Relaxed crystal structures

Fe5AgSe2 (P4/mmm), relaxed in r2SCAN+rVV10:
{"group": "P4/mmm", "cell": {"a": 3.762, "c": 10.299}, "sites": [["Fe", "1a", 0, 0, 0], ["Fe", "4i", 0, 0.5, 0.1845], ["Ag", "1c", 0.5, 0.5, 0], ["Se", "2h", 0.5, 0.5, 0.3379]]}

Fe5AgSe2 (Amm2), relaxed in r2SCAN+rVV10:
{"group": "Amm2", "cell": {"a": 3.753, "b": 3.963, "c": 36.275}, "sites": [["Se", "2a", 0, 0, 0], ["Fe", "2b", 0.5, 0, 0.0425], ["Fe", "2a", 0, 0, 0.5415], ["Fe", "2a", 0, 0, 0.0866], ["Fe", "2b", 0.5, 0, 0.5862], ["Fe", "2b", 0.5, 0, 0.1279], ["Fe", "2a", 0, 0, 0.6285], ["Fe", "2a", 0, 0, 0.1723], ["Fe", "2b", 0.5, 0, 0.6723], ["Se", "2b", 0.5, 0, 0.2189], ["Ag", "2a", 0, 0, 0.2901], ["Ag", "2b", 0.5, 0, 0.7714], ["Se", "2a", 0, 0, 0.8429], ["Fe", "2a", 0, 0, 0.3854], ["Fe", "2b", 0.5, 0, 0.8902], ["Se", "2b", 0.5, 0, 0.4294]]}

FeSe (I-4m2), relaxed in r2SCAN+rVV10:
{"group": "I-4m2", "cell": {"a": 4.08, "c": 5.3}, "sites": [["Fe", "2a", 0, 0, 0], ["Se", "2c", 0, 0.5, 0.25]]}

Fe5AgSe2 (P4mm), relaxed in r2SCAN+rVV10:
{"group": "P4mm", "cell": {"a": 4.027, "c": 33.378}, "sites": [["Se", "1a", 0, 0, 0], ["Fe", "2c", 0.5, 0, 0.042], ["Fe", "1a", 0, 0, 0.0853], ["Fe", "1b", 0.5, 0.5, 0.0854], ["Fe", "2c", 0.5, 0, 0.1282], ["Fe", "1a", 0, 0, 0.1715], ["Fe", "1b", 0.5, 0.5, 0.1713], ["Fe", "2c", 0.5, 0, 0.2145], ["Fe", "1a", 0, 0, 0.2574], ["Fe", "1b", 0.5, 0.5, 0.2574], ["Fe", "2c", 0.5, 0, 0.2997], ["Ag", "1a", 0, 0, 0.3546], ["Ag", "1b", 0.5, 0.5, 0.356], ["Ag", "2c", 0.5, 0, 0.4175], ["Se", "1b", 0.5, 0.5, 0.4679], ["Se", "1a", 0, 0, 0.5311], ["Fe", "2c", 0.5, 0, 0.5714], ["Se", "1b", 0.5, 0.5, 0.6119], ["Se", "1a", 0, 0, 0.6869], ["Fe", "2c", 0.5, 0, 0.728], ["Se", "1b", 0.5, 0.5, 0.7689], ["Se", "1a", 0, 0, 0.8435], ["Fe", "2c", 0.5, 0, 0.8846], ["Se", "1b", 0.5, 0.5, 0.9256]]}

Fe5AgSe2 (P4mm), relaxed in r2SCAN+rVV10:
{"group": "P4mm", "cell": {"a": 4, "c": 52.039}, "sites": [["Se", "1a", 0, 0, 0], ["Fe", "2c", 0.5, 0, 0.0271], ["Fe", "1a", 0, 0, 0.0552], ["Fe", "1b", 0.5, 0.5, 0.0552], ["Fe", "2c", 0.5, 0, 0.0829], ["Fe", "1a", 0, 0, 0.1109], ["Fe", "1b", 0.5, 0.5, 0.1107], ["Fe", "2c", 0.5, 0, 0.1386], ["Fe", "1a", 0, 0, 0.1662], ["Fe", "1b", 0.5, 0.5, 0.1662], ["Fe", "2c", 0.5, 0, 0.194], ["Fe", "1a", 0, 0, 0.2219], ["Fe", "1b", 0.5, 0.5, 0.2219], ["Fe", "2c", 0.5, 0, 0.2496], ["Fe", "1a", 0, 0, 0.2776], ["Fe", "1b", 0.5, 0.5, 0.2776], ["Ag", "2c", 0.5, 0, 0.314], ["Ag", "1a", 0, 0, 0.3537], ["Ag", "1b", 0.5, 0.5, 0.3545], ["Ag", "2c", 0.5, 0, 0.3944], ["Se", "1b", 0.5, 0.5, 0.4267], ["Se", "1a", 0, 0, 0.4705], ["Fe", "2c", 0.5, 0, 0.4988], ["Se", "1b", 0.5, 0.5, 0.5271], ["Se", "1a", 0, 0, 0.5765], ["Fe", "2c", 0.5, 0, 0.6049], ["Se", "1b", 0.5, 0.5, 0.6333], ["Se", "1a", 0, 0, 0.6827], ["Fe", "2c", 0.5, 0, 0.7111], ["Se", "1b", 0.5, 0.5, 0.7395], ["Se", "1a", 0, 0, 0.7889], ["Fe", "2c", 0.5, 0, 0.8173], ["Se", "1b", 0.5, 0.5, 0.8457], ["Se", "1a", 0, 0, 0.8951], ["Fe", "2c", 0.5, 0, 0.9235], ["Se", "1b", 0.5, 0.5, 0.9519]]}

Fe5AgSe2 (Cmcm), relaxed in r2SCAN+rVV10:
{"group": "Cmcm", "cell": {"a": 4.041, "b": 65.823, "c": 4.039}, "sites": [["Fe", "4c", 0, 0.0107, 0.25], ["Fe", "4c", 0, 0.0542, 0.25], ["Fe", "4c", 0, 0.4458, 0.25], ["Fe", "4c", 0, 0.4892, 0.25], ["Fe", "4c", 0, 0.5325, 0.25], ["Fe", "4c", 0, 0.5756, 0.25], ["Fe", "4c", 0, 0.6545, 0.25], ["Fe", "4c", 0, 0.8455, 0.25], ["Fe", "4c", 0, 0.9244, 0.25], ["Fe", "4c", 0, 0.9675, 0.25], ["Ag", "4c", 0, 0.2169, 0.25], ["Ag", "4c", 0, 0.75, 0.25], ["Se", "4c", 0, 0.0966, 0.25], ["Se", "4c", 0, 0.1753, 0.25], ["Se", "4c", 0, 0.2805, 0.25], ["Se", "4c", 0, 0.3661, 0.25]]}
